Relaxed surfaces of Cr2Co4O9 (P-3c1)

Miller indices refer to the conventional cell with roughly a = 4.8 Å, c = 13.2 Å. A slab's termination, or an adsorbate's site, needn't be the most stable one. Unless it was free, the lattice is the bulk crystal's, which may come from another functional.

A (0001) slab (8 Co, 4 Cr and 18 O atoms), relaxed in r2SCAN with the first 11 atoms held:
30
Lattice="4.8105 0 0 -2.4052 4.166 0 0 0 27.1357" pbc="T T F"
Cr 0 2.777 11.558
O 3.164 0.135 12.483
O 0.94 1.359 12.483
O 3.112 2.672 12.483
Co 0 0 13.4
Co 2.405 1.389 13.736
O 1.467 0 14.635
O -0.733 1.27 14.635
O 1.672 2.896 14.635
Co 0 2.777 15.534
Co 0 0 15.871
Co 2.405 1.389 7.58
O 0.705 1.346 8.043
O -1.592 2.882 8.043
O 0.887 4.103 8.043
Co 0 2.777 8.997
Co 0 0 9.151
O -0.706 1.465 10.19
O 1.49 2.822 10.19
O -0.784 4.045 10.19
Cr 2.405 1.389 11.111
O 0.736 1.483 16.786
O -1.489 2.787 16.786
O 0.753 4.062 16.786
Cr 2.405 1.389 17.843
Cr 0 2.777 18.08
O 1.703 0.055 19.091
O 3.911 1.447 19.091
O 1.602 2.664 19.091
Co 0 0 19.514

A (01-12) slab (24 Co, 12 Cr and 54 O atoms), relaxed in r2SCAN:
90
Lattice="4.8105 0 0 0 15.6028 0 0 0 23.5453" pbc="T T F"
O 4.066 2.153 7.216
O 3.152 4.713 7.222
O 4.084 7.396 7.156
O 3.149 9.955 7.216
O 4.063 12.515 7.222
O 3.132 15.197 7.156
Co 2.474 1.31 7.616
Co 4.715 3.845 7.627
Cr 2.515 6.489 7.599
Co 4.742 9.111 7.616
Co 2.501 11.646 7.627
Cr 4.701 14.291 7.599
O 0.928 0.253 8.182
O 1.467 2.807 8.189
O 0.93 5.35 8.18
O 1.477 8.054 8.182
O 0.939 10.609 8.189
O 1.476 13.151 8.18
Co 0 1.759 8.896
Co 2.384 4.299 8.915
Cr 0.01 6.886 8.91
Co 2.405 9.56 8.896
Co 0.021 12.1 8.915
Cr 2.396 14.687 8.91
O 3.181 0.892 9.326
O 4.035 8.694 9.326
O 4.05 3.465 9.36
O 3.11 6.035 9.36
O 3.165 11.267 9.36
O 4.106 13.836 9.36
O 0.72 1.773 10.664
O 1.652 4.338 10.697
O 0.754 6.905 10.722
O 1.685 9.574 10.664
O 0.753 12.139 10.697
O 1.651 14.706 10.722
Cr 2.403 0.927 11.08
Co 4.804 3.516 11.091
Co 2.386 6.059 11.111
Cr 0.003 8.728 11.08
Co 2.412 11.317 11.091
Co 0.019 13.861 11.111
O 3.339 2.469 11.779
O 3.858 5.013 11.773
O 3.339 7.557 11.767
O 3.877 10.271 11.779
O 3.358 12.814 11.773
O 3.877 15.358 11.767
Co 2.386 3.967 12.435
Co 0.019 11.768 12.435
Cr 0.003 1.298 12.466
Co 4.804 6.51 12.455
Cr 2.403 9.099 12.466
Co 2.412 14.312 12.455
O 0.754 3.121 12.824
O 1.652 5.688 12.849
O 1.651 10.923 12.824
O 0.753 13.49 12.849
O 1.685 0.452 12.882
O 0.72 8.254 12.882
O 4.035 1.332 14.22
O 3.11 3.992 14.186
O 4.05 6.561 14.186
O 3.181 9.134 14.22
O 4.106 11.793 14.186
O 3.165 14.362 14.186
Co 2.405 0.466 14.65
Cr 0.01 3.14 14.636
Co 2.384 5.727 14.631
Co 0 8.268 14.65
Cr 2.396 10.942 14.636
Co 0.021 13.529 14.631
O 1.477 1.972 15.364
O 0.93 4.676 15.366
O 1.467 7.219 15.357
O 0.928 9.774 15.364
O 1.476 12.478 15.366
O 0.939 15.02 15.357
Co 4.742 0.915 15.93
Cr 2.515 3.537 15.947
Co 4.715 6.181 15.919
Co 2.474 8.716 15.93
Cr 4.701 11.338 15.947
Co 2.501 13.982 15.919
O 3.15 0.072 16.329
O 3.152 5.313 16.324
O 4.066 7.873 16.329
O 4.064 13.114 16.324
O 4.084 2.63 16.39
O 3.132 10.432 16.39

A (10-14) slab (32 Co, 16 Cr and 72 O atoms, net moment 2 μB), relaxed in r2SCAN:
120
Lattice="4.8105 0 0 0 21.2535 0 0 0 24.734" pbc="T T F"
O 0.875 2.341 7.319
O 3.913 12.986 7.294
O 3.89 20.004 7.297
O 3.17 8.474 7.873
O 3.125 15.615 7.93
O 1.604 19.057 7.925
O 3.153 1.283 8.04
O 1.659 4.926 7.997
O 1.651 11.946 8.04
Co 2.489 20.702 8.027
Cr 2.294 3.134 8.23
Co 2.351 10.187 8.2
Cr 2.503 13.812 8.208
Co 2.436 6.777 8.334
Co 2.374 17.408 8.325
Cr 4.736 1.757 8.632
Cr 0.064 12.428 8.615
Co 0.034 19.543 8.744
Co 0.07 5.292 8.847
Co 4.72 8.847 8.778
Co 4.715 15.979 8.831
O 0.784 0.033 8.903
O 4.114 10.654 8.872
O 4.071 3.608 9
O 0.63 7.117 8.96
O 0.72 14.283 8.966
O 4.135 17.793 8.956
O 1.411 9.597 9.715
O 1.456 2.589 9.836
O 3.389 6.073 9.844
O 3.346 13.234 9.805
O 1.402 16.722 9.789
O 3.403 20.289 9.784
O 4.091 1.649 10.597
O 0.762 5.14 10.632
O 4.067 8.636 10.585
O 0.724 12.294 10.567
O 4.037 15.773 10.593
O 0.759 19.265 10.552
Co 4.804 17.537 10.743
Co 0.012 3.393 10.803
Co 4.809 6.883 10.772
Cr 4.789 10.523 10.767
Co 4.791 14.038 10.774
Cr 0.038 21.125 10.794
Cr 2.38 9.133 11.324
Cr 2.436 19.76 11.341
Co 2.434 2.109 11.395
Co 2.43 5.59 11.395
Co 2.379 12.752 11.368
Co 2.37 16.233 11.358
O 3.151 17.986 11.535
O 1.74 0.371 11.6
O 3.161 3.862 11.61
O 1.665 7.359 11.557
O 3.083 11.005 11.55
O 1.642 14.5 11.574
O 3.898 6.391 12.349
O 3.851 13.511 12.349
O 0.903 17.03 12.31
O 0.961 2.871 12.385
O 0.912 9.994 12.384
O 3.91 20.6 12.415
O 1.65 12.519 13.127
O 3.074 16.008 13.125
O 3.17 1.877 13.157
O 1.726 5.375 13.192
O 3.144 9.026 13.172
O 1.662 19.644 13.188
Co 2.379 10.79 13.342
Co 2.378 14.273 13.336
Co 2.444 0.143 13.369
Co 2.432 3.626 13.371
Cr 2.436 7.251 13.399
Cr 2.377 17.872 13.384
Co 4.798 12.993 13.93
Cr 4.775 16.507 13.932
Co 0.022 2.338 13.961
Cr 0.008 5.853 13.97
Co 0.005 9.497 13.96
Co 0.01 20.091 13.98
O 0.777 0.602 14.135
O 0.749 7.748 14.147
O 4.048 11.25 14.106
O 0.723 14.73 14.133
O 4.08 4.08 14.182
O 4.054 18.364 14.172
O 1.471 3.139 14.935
O 1.423 10.299 14.9
O 3.354 13.799 14.893
O 1.412 17.34 14.94
O 3.411 20.903 14.936
O 3.407 6.788 15.009
O 0.736 12.764 15.727
O 4.092 2.079 15.765
O 4.177 9.256 15.777
O 4.03 16.344 15.822
O 0.681 19.831 15.765
Co 0.1 0.387 15.898
O 0.658 5.712 15.859
Co 0.127 7.546 15.944
Co 4.738 11.07 15.869
Co 4.781 18.085 15.982
Cr 4.734 3.913 16.137
Cr 0.073 14.624 16.099
Co 2.392 9.629 16.421
Co 2.44 20.216 16.402
Cr 2.309 2.552 16.537
Co 2.407 6.162 16.527
Cr 2.516 13.246 16.498
O 1.658 15.095 16.69
Co 2.323 16.926 16.701
O 1.688 0.744 16.801
O 3.168 4.384 16.779
O 3.155 11.451 16.773
O 3.21 18.57 16.802
O 1.616 7.962 16.915
O 0.891 3.352 17.448
O 3.937 14.046 17.41
O 0.923 17.628 17.429

A (01-13) slab (32 Co, 16 Cr and 72 O atoms), relaxed in r2SCAN:
120
Lattice="4.8105 0 0 -2.4052 18.1721 0 0 0 27.6286" pbc="T T F"
O 3.192 3.938 7.054
Co -0.11 3.225 7.445
O 4.092 1.484 7.602
O 0.855 4.807 7.83
O 0.722 17.197 8.099
Co 2.485 0.807 8.17
O 1.495 2.375 8.346
Co 2.376 4.074 8.639
O 1.665 14.619 8.678
Cr 2.304 16.436 8.702
O 3.079 5.827 8.927
O -1.478 18.076 8.966
O 0.745 12.11 9.153
Co 0.1 13.858 9.225
Co 0.033 1.556 9.307
Cr -0.02 5.284 9.364
O 4.065 3.393 9.5
O -0.923 15.428 9.504
O 1.67 9.59 9.569
Co 2.334 11.361 9.691
Cr -0.007 17.089 9.909
O 3.194 0.778 9.952
O -1.466 12.934 9.977
O 0.748 6.931 10.094
Cr 0.078 8.815 10.148
Co 2.428 14.535 10.413
O 1.577 4.419 10.501
O -0.925 10.428 10.458
O 1.703 16.324 10.519
Co 2.403 6.185 10.627
Co 0.003 12.043 10.872
O 3.356 7.778 10.967
O 0.757 13.797 11.004
O 0.719 1.851 11.096
Co -0.022 3.585 11.235
Cr 2.414 9.418 11.383
O 3.898 5.272 11.477
O 1.634 11.27 11.454
Cr 2.41 1.114 11.666
O -0.754 17.437 11.694
Co 0.006 6.897 11.897
O 0.702 8.669 11.962
O 3.328 2.762 12.082
O -1.655 14.912 12.159
Co 2.423 16.679 12.232
Co 2.379 4.389 12.364
O 1.67 6.162 12.438
O 3.876 0.096 12.592
O -0.72 12.39 12.604
Co 0.006 14.182 12.694
O 0.778 3.602 12.949
Cr 0.013 1.727 12.976
O 0.951 15.778 13.084
O 3.16 9.781 13.157
Cr 2.409 11.639 13.168
Co 0.011 17.379 13.471
O 1.702 0.99 13.565
O -0.744 7.26 13.615
O 1.472 13.283 13.568
Co -0.016 9.027 13.697
Co 2.422 14.877 13.932
O -1.661 16.644 14.014
O 3.109 4.741 14.063
O 0.934 10.62 14.061
Co 2.395 6.525 14.158
O 1.455 8.126 14.544
Cr -0.003 12.265 14.461
O -0.754 14.123 14.472
O 4.033 2.129 14.68
Cr -0.013 4.005 14.653
Co 2.4 9.722 14.935
O 0.935 5.635 15.037
O 3.126 11.513 15.025
O 0.736 17.742 15.191
Co 2.432 1.343 15.265
Co -0.017 7.225 15.397
O 1.483 2.97 15.547
O -0.75 8.992 15.469
O 1.703 15.234 15.667
Co 2.399 17.007 15.732
O 3.16 6.467 15.934
Cr 2.401 4.618 15.963
O 0.913 0.459 16.152
O 0.772 12.634 16.175
Cr -0.008 14.486 16.245
Co 0.023 2.146 16.394
O 4.092 3.881 16.533
O 1.649 10.107 16.625
O -0.95 16.126 16.662
Co 2.403 11.86 16.757
Co 0.003 17.718 17.002
O 3.234 1.313 17.128
O 0.703 7.58 17.109
Co -0.022 9.368 17.216
O -1.48 13.476 17.171
Cr 2.328 15.088 17.481
O 1.658 16.973 17.534
O 1.617 4.954 17.677
Cr 2.413 6.815 17.72
O -0.939 10.97 17.651
Co 0.071 12.543 17.938
O 0.745 2.339 18.129
O 3.328 8.476 18.125
O 0.736 14.314 18.06
Cr 0.021 0.448 18.265
Co -0.032 4.176 18.322
Co 2.305 10.046 18.404
O 1.661 11.794 18.476
O 3.884 5.828 18.663
O -0.673 18.077 18.701
Cr 0.101 7.468 18.927
Co 2.435 1.658 18.99
O 0.741 9.285 18.951
O 3.316 3.357 19.283
Co 2.326 4.924 19.459
O 1.684 6.707 19.53
O 3.956 0.925 19.799
O 0.719 4.248 20.027
Co 0.11 2.507 20.184
O 1.619 1.794 20.574
